Relaxed structures from a DFT study of CH3C(CH2)CH3 adsorbed on Si-terminated Mo3Si(110)

They can include metastable forms and reference structures, such as a clean host or a free molecule. Learned potentials proposed many of the starting structures, and made any amorphous part.

A slab (C4H8Mo48Si24), relaxed in rev-vdW-DF2 with the first 32 atoms held:
84
Lattice="11.9807 0 0 -3.9936 11.2955 0 0 0 25" pbc="T T F"
Si 5.99 0 6
Si 9.984 1.412 6
Si 1.997 2.824 6
Si 5.99 4.236 6
Si -1.997 5.648 6
Si 1.997 7.06 6
Si 5.99 8.472 6
Si -1.997 9.884 6
Mo 0.499 0.706 6.865
Mo 3.494 0.706 6.865
Mo -0.499 3.53 6.865
Mo 8.486 3.53 6.865
Mo 4.493 6.354 6.865
Mo 7.488 6.354 6.865
Mo 0.499 9.178 6.865
Mo 3.494 9.178 6.865
Mo 7.987 0.706 7.729
Mo 5.99 2.118 7.729
Mo 3.994 3.53 7.729
Mo 1.997 4.942 7.729
Mo 0 6.354 7.729
Mo -1.997 7.766 7.729
Mo 7.987 9.178 7.729
Mo 5.99 10.589 7.729
Mo 1.498 2.118 8.594
Mo 10.483 2.118 8.594
Mo 6.489 4.942 8.594
Mo 9.485 4.942 8.594
Mo 2.496 7.766 8.594
Mo 5.491 7.766 8.594
Mo -1.498 10.589 8.594
Mo 1.498 10.589 8.594
Si 0.01 0.014 9.438
Si 3.983 1.398 9.438
Si 7.996 2.838 9.437
Si -0.009 4.222 9.44
Si 4.003 5.662 9.438
Si 7.978 7.046 9.438
Si 0.01 8.486 9.438
Si 3.983 9.869 9.439
Mo 9.426 0.624 10.312
Mo 6.549 0.79 10.315
Mo 5.43 3.446 10.317
Mo 2.555 3.615 10.315
Mo 1.437 6.268 10.322
Mo -1.437 6.438 10.316
Mo -2.555 9.093 10.318
Mo 6.549 9.262 10.317
Mo 1.995 0.705 11.161
Mo -0.004 2.117 11.169
Mo 9.984 3.528 11.164
Mo 7.987 4.941 11.162
Mo 5.991 6.356 11.163
Mo 3.993 7.766 11.164
Mo 1.997 9.177 11.164
Mo 0.001 10.59 11.164
Mo 4.453 2.05 12.105
Mo 7.537 2.179 12.098
Mo 0.454 4.876 12.113
Mo 3.544 5.01 12.103
Mo 8.436 7.706 12.105
Mo -0.454 7.832 12.105
Mo 4.458 10.54 12.097
Mo 7.527 10.658 12.104
Si 6.04 0.062 12.689
Si 9.945 1.362 12.714
Si 2.057 2.888 12.676
Si 5.948 4.171 12.687
Si -1.958 5.719 12.68
Si 1.951 6.995 12.692
Si 6.032 8.54 12.69
Si -2.044 9.823 12.688
H 0.14 3.836 14.77
H 0.855 1.275 14.933
H 8.933 2.566 15.369
H 9.429 0.777 15.524
C 9.731 1.824 15.453
H -1.408 4.314 15.529
C 11.02 2.196 15.616
C -0.55 3.634 15.615
H 11.734 0.159 15.789
C 0.136 1.189 15.77
H 0.015 3.881 16.529
H 0.71 1.371 16.693

A slab (C4H8Mo48Si24), relaxed in rev-vdW-DF2 with the first 32 atoms held:
84
Lattice="11.9807 0 0 -3.9936 11.2955 0 0 0 25" pbc="T T F"
Si 5.99 0 6
Si 9.984 1.412 6
Si 1.997 2.824 6
Si 5.99 4.236 6
Si -1.997 5.648 6
Si 1.997 7.06 6
Si 5.99 8.472 6
Si -1.997 9.884 6
Mo 0.499 0.706 6.865
Mo 3.494 0.706 6.865
Mo -0.499 3.53 6.865
Mo 8.486 3.53 6.865
Mo 4.493 6.354 6.865
Mo 7.488 6.354 6.865
Mo 0.499 9.178 6.865
Mo 3.494 9.178 6.865
Mo 7.987 0.706 7.729
Mo 5.99 2.118 7.729
Mo 3.994 3.53 7.729
Mo 1.997 4.942 7.729
Mo 0 6.354 7.729
Mo -1.997 7.766 7.729
Mo 7.987 9.178 7.729
Mo 5.99 10.589 7.729
Mo 1.498 2.118 8.594
Mo 10.483 2.118 8.594
Mo 6.489 4.942 8.594
Mo 9.485 4.942 8.594
Mo 2.496 7.766 8.594
Mo 5.491 7.766 8.594
Mo -1.498 10.589 8.594
Mo 1.498 10.589 8.594
Si 0.014 0.013 9.437
Si 3.985 1.4 9.435
Si 7.997 2.839 9.435
Si -0.01 4.226 9.437
Si 4.004 5.662 9.435
Si 7.984 7.055 9.45
Si 0.008 8.489 9.437
Si 3.988 9.871 9.437
Mo 9.424 0.623 10.316
Mo 6.55 0.793 10.316
Mo 5.433 3.448 10.32
Mo 2.558 3.616 10.316
Mo 1.439 6.269 10.316
Mo -1.45 6.448 10.31
Mo -2.562 9.085 10.332
Mo 6.562 9.254 10.31
Mo 2 0.71 11.159
Mo 0.003 2.125 11.159
Mo 9.984 3.53 11.157
Mo 7.987 4.948 11.163
Mo 5.996 6.356 11.164
Mo 3.994 7.766 11.157
Mo 2.002 9.183 11.159
Mo 0.003 10.594 11.159
Mo 4.445 2.051 12.1
Mo 7.534 2.186 12.102
Mo 0.465 4.878 12.106
Mo 3.543 5.008 12.102
Mo -0.44 7.843 12.082
Mo 4.444 10.536 12.106
Mo 7.542 10.671 12.082
Mo 8.423 7.675 12.226
Si 6.036 0.067 12.689
Si 9.941 1.354 12.686
Si 2.045 2.889 12.689
Si 5.948 4.177 12.691
Si -1.925 5.707 12.659
Si 1.957 7 12.686
Si 6.022 8.56 12.659
Si -2.046 9.814 12.679
H 8.35 5.98 14.861
H 6.844 7.062 14.866
C 7.928 6.982 14.961
H -1.254 8.65 15.395
H -3.36 10.166 15.408
H -1.462 6.878 15.495
C 8.666 8.008 15.459
H 7.007 9.405 15.494
C -1.871 7.842 15.825
C 8.049 9.322 15.829
H -1.765 7.915 16.921
H 8.078 9.438 16.927

A slab (C4H8Mo48Si24), relaxed in rev-vdW-DF2 with the first 32 atoms held:
84
Lattice="11.9807 0 0 -3.9936 11.2955 0 0 0 25" pbc="T T F"
Si 5.99 0 6
Si 9.984 1.412 6
Si 1.997 2.824 6
Si 5.99 4.236 6
Si -1.997 5.648 6
Si 1.997 7.06 6
Si 5.99 8.472 6
Si -1.997 9.884 6
Mo 0.499 0.706 6.865
Mo 3.494 0.706 6.865
Mo -0.499 3.53 6.865
Mo 8.486 3.53 6.865
Mo 4.493 6.354 6.865
Mo 7.488 6.354 6.865
Mo 0.499 9.178 6.865
Mo 3.494 9.178 6.865
Mo 7.987 0.706 7.729
Mo 5.99 2.118 7.729
Mo 3.994 3.53 7.729
Mo 1.997 4.942 7.729
Mo 0 6.354 7.729
Mo -1.997 7.766 7.729
Mo 7.987 9.178 7.729
Mo 5.99 10.589 7.729
Mo 1.498 2.118 8.594
Mo 10.483 2.118 8.594
Mo 6.489 4.942 8.594
Mo 9.485 4.942 8.594
Mo 2.496 7.766 8.594
Mo 5.491 7.766 8.594
Mo -1.498 10.589 8.594
Mo 1.498 10.589 8.594
Si 0.01 0.006 9.439
Si 3.986 1.395 9.437
Si 7.996 2.838 9.431
Si -0.012 4.229 9.433
Si 3.991 5.666 9.446
Si 7.979 7.037 9.437
Si -0.006 8.475 9.45
Si 3.991 9.87 9.43
Mo 9.424 0.618 10.318
Mo 6.55 0.794 10.314
Mo 5.428 3.445 10.312
Mo 2.558 3.615 10.309
Mo 1.399 6.307 10.332
Mo -1.434 6.456 10.329
Mo -2.532 9.073 10.308
Mo 6.547 9.259 10.316
Mo 2.004 9.198 11.134
Mo 1.995 0.701 11.153
Mo -0.005 2.105 11.155
Mo 9.969 3.519 11.153
Mo 7.982 4.931 11.16
Mo 5.981 6.344 11.163
Mo 3.997 7.775 11.168
Mo -0.003 10.574 11.167
Mo 0.403 4.809 12.027
Mo 4.45 2.055 12.101
Mo 7.535 2.186 12.099
Mo 3.526 4.995 12.112
Mo 8.439 7.675 12.078
Mo 4.448 10.523 12.108
Mo 7.528 10.646 12.113
Mo -0.366 7.938 12.383
Si 6.041 0.063 12.68
Si 9.935 1.342 12.689
Si 2.039 2.879 12.683
Si 5.938 4.166 12.687
Si -1.933 5.723 12.67
Si 1.998 6.984 12.674
Si 6.045 8.53 12.686
Si -2.079 9.815 12.665
C 1.036 7.577 14.409
C -0.32 8.166 14.628
H 0.38 10.254 14.596
H 1.841 8.272 14.701
H 1.139 6.601 14.905
H -1.207 6.255 15.235
C -0.263 9.588 15.187
H -1.268 10.041 15.235
H -2.294 7.656 15.39
C -1.248 7.324 15.491
H 0.13 9.559 16.221
H -0.964 7.431 16.555

A slab (C4H8Mo48Si24), relaxed in rev-vdW-DF2 with the first 32 atoms held:
84
Lattice="11.9807 0 0 -3.9936 11.2955 0 0 0 25" pbc="T T F"
Si 5.99 0 6
Si 9.984 1.412 6
Si 1.997 2.824 6
Si 5.99 4.236 6
Si -1.997 5.648 6
Si 1.997 7.06 6
Si 5.99 8.472 6
Si -1.997 9.884 6
Mo 0.499 0.706 6.865
Mo 3.494 0.706 6.865
Mo -0.499 3.53 6.865
Mo 8.486 3.53 6.865
Mo 4.493 6.354 6.865
Mo 7.488 6.354 6.865
Mo 0.499 9.178 6.865
Mo 3.494 9.178 6.865
Mo 7.987 0.706 7.729
Mo 5.99 2.118 7.729
Mo 3.994 3.53 7.729
Mo 1.997 4.942 7.729
Mo 0 6.354 7.729
Mo -1.997 7.766 7.729
Mo 7.987 9.178 7.729
Mo 5.99 10.589 7.729
Mo 1.498 2.118 8.594
Mo 10.483 2.118 8.594
Mo 6.489 4.942 8.594
Mo 9.485 4.942 8.594
Mo 2.496 7.766 8.594
Mo 5.491 7.766 8.594
Mo -1.498 10.589 8.594
Mo 1.498 10.589 8.594
Si 0.015 0.014 9.437
Si 3.984 1.399 9.434
Si 7.997 2.839 9.435
Si -0.01 4.227 9.438
Si 4.004 5.662 9.435
Si 7.984 7.055 9.449
Si 0.008 8.49 9.437
Si 3.988 9.871 9.438
Mo 9.425 0.622 10.317
Mo 6.551 0.792 10.315
Mo 5.432 3.447 10.316
Mo 2.557 3.616 10.315
Mo 1.438 6.27 10.317
Mo -1.449 6.448 10.312
Mo -2.561 9.085 10.335
Mo 6.562 9.254 10.312
Mo 2 0.71 11.159
Mo 0.003 2.126 11.159
Mo 9.985 3.532 11.157
Mo 7.989 4.95 11.164
Mo 5.998 6.358 11.164
Mo 3.995 7.767 11.157
Mo 2.003 9.183 11.159
Mo 0.003 10.594 11.159
Mo 4.443 2.047 12.097
Mo 7.534 2.184 12.101
Mo 0.464 4.88 12.109
Mo 3.542 5.007 12.101
Mo -0.44 7.845 12.083
Mo 4.447 10.536 12.109
Mo 7.543 10.671 12.083
Mo 8.425 7.679 12.226
Si 6.037 0.067 12.688
Si 9.941 1.356 12.686
Si 2.045 2.89 12.688
Si 5.944 4.17 12.68
Si -1.928 5.709 12.663
Si 1.959 7.001 12.686
Si 6.025 8.557 12.663
Si -2.04 9.823 12.685
H 7.863 4.545 14.934
H 5.684 6.041 14.939
H -2.442 7.675 15.131
C 8.45 7.732 15.141
H 8.004 8.727 15.132
C 7.699 6.637 15.42
H 9.394 5.286 15.488
H 5.829 7.737 15.491
C 8.304 5.284 15.626
C 6.218 6.718 15.629
H 8.081 4.928 16.646
H 5.969 6.383 16.65

A slab (C4H8Mo48Si24), relaxed in rev-vdW-DF2 with the first 32 atoms held:
84
Lattice="11.9807 0 0 -3.9936 11.2955 0 0 0 25" pbc="T T F"
Si 5.99 0 6
Si 9.984 1.412 6
Si 1.997 2.824 6
Si 5.99 4.236 6
Si -1.997 5.648 6
Si 1.997 7.06 6
Si 5.99 8.472 6
Si -1.997 9.884 6
Mo 0.499 0.706 6.865
Mo 3.494 0.706 6.865
Mo -0.499 3.53 6.865
Mo 8.486 3.53 6.865
Mo 4.493 6.354 6.865
Mo 7.488 6.354 6.865
Mo 0.499 9.178 6.865
Mo 3.494 9.178 6.865
Mo 7.987 0.706 7.729
Mo 5.99 2.118 7.729
Mo 3.994 3.53 7.729
Mo 1.997 4.942 7.729
Mo 0 6.354 7.729
Mo -1.997 7.766 7.729
Mo 7.987 9.178 7.729
Mo 5.99 10.589 7.729
Mo 1.498 2.118 8.594
Mo 10.483 2.118 8.594
Mo 6.489 4.942 8.594
Mo 9.485 4.942 8.594
Mo 2.496 7.766 8.594
Mo 5.491 7.766 8.594
Mo -1.498 10.589 8.594
Mo 1.498 10.589 8.594
Si 0.011 0.013 9.438
Si 3.983 1.398 9.438
Si 7.994 2.839 9.437
Si -0.009 4.222 9.439
Si 4.002 5.66 9.438
Si 7.977 7.045 9.438
Si 0.009 8.485 9.439
Si 3.983 9.869 9.441
Mo 9.425 0.623 10.312
Mo 6.548 0.789 10.315
Mo 5.428 3.446 10.318
Mo 2.553 3.613 10.321
Mo 1.438 6.269 10.32
Mo -1.437 6.436 10.319
Mo -2.555 9.091 10.316
Mo 6.548 9.261 10.316
Mo 1.995 0.706 11.163
Mo -0.006 2.113 11.164
Mo 9.983 3.526 11.158
Mo 7.987 4.94 11.163
Mo 5.99 6.354 11.163
Mo 3.993 7.765 11.164
Mo 1.997 9.178 11.165
Mo 0.001 10.59 11.163
Mo 4.445 2.051 12.105
Mo 7.536 2.18 12.094
Mo 0.454 4.878 12.106
Mo 3.542 5.008 12.105
Mo 8.439 7.699 12.102
Mo -0.452 7.829 12.107
Mo 4.463 10.545 12.103
Mo 7.531 10.658 12.103
Si 6.04 0.065 12.688
Si 9.946 1.366 12.714
Si 2.039 2.887 12.692
Si 5.946 4.17 12.688
Si -1.952 5.709 12.69
Si 1.952 6.996 12.691
Si 6.036 8.537 12.687
Si -2.041 9.817 12.683
H -1.02 2.909 14.942
H 7.726 10.814 14.911
C 10.125 2.252 15.194
H 9.132 2.706 15.221
H 5.105 10.584 15.226
H 0.495 1.08 15.347
C 11.69 0.367 15.629
C 10.329 0.983 15.628
C 9.192 0.086 15.992
H 8.235 0.62 16.045
H 7.934 11.225 16.612
H 5.386 10.869 16.949
